Relaxed crystal structures

CdIn2SiAs4 (I-42m), relaxed in r2SCAN+rVV10:
{"group": "I-42m", "cell": {"a": 5.989, "c": 11.529}, "sites": [["Cd", "2a", 0, 0, 0], ["In", "4d", 0, 0.5, 0.25], ["Si", "2b", 0, 0, 0.5], ["As", "8i", 0.2292, 0.2292, 0.3838]]}

In2BiAs (I-42d), relaxed in PBEsol:
{"group": "I-42d", "cell": {"a": 6.414, "c": 12.703}, "sites": [["In", "8d", 0.2819, 0.25, 0.125], ["Bi", "4a", 0, 0, 0], ["As", "4b", 0, 0, 0.5]]}

CsNi2In9 (P6/mmm), relaxed in r2SCAN+rVV10:
{"group": "P6/mmm", "cell": {"a": 8.707, "c": 4.397}, "sites": [["Cs", "1a", 0, 0, 0], ["Ni", "2c", "1/3", "2/3", 0], ["In", "3f", 0.5, 0, 0], ["In", "6m", 0.2108, 0.4216, 0.5]]}

CdIn2GeAs4 (I-42m), relaxed in r2SCAN+rVV10:
{"group": "I-42m", "cell": {"a": 6.024, "c": 11.69}, "sites": [["Cd", "2a", 0, 0, 0], ["In", "4d", 0, 0.5, 0.25], ["Ge", "2b", 0, 0, 0.5], ["As", "8i", 0.235, 0.235, 0.3811]]}

Nb2InB (P63/mmc), relaxed in r2SCAN+rVV10:
{"group": "P6_3/mmc", "cell": {"a": 3.225, "c": 14.553}, "sites": [["Nb", "4f", "1/3", "2/3", 0.5853], ["In", "2c", "1/3", "2/3", 0.25], ["B", "2a", 0, 0, 0]]}

In2BiAs (P-4m2), relaxed in r2SCAN+rVV10:
{"group": "P-4m2", "cell": {"a": 4.511, "c": 6.434}, "sites": [["In", "2g", 0, 0.5, 0.2265], ["As", "1a", 0, 0, 0], ["Bi", "1c", 0.5, 0.5, 0.5]]}
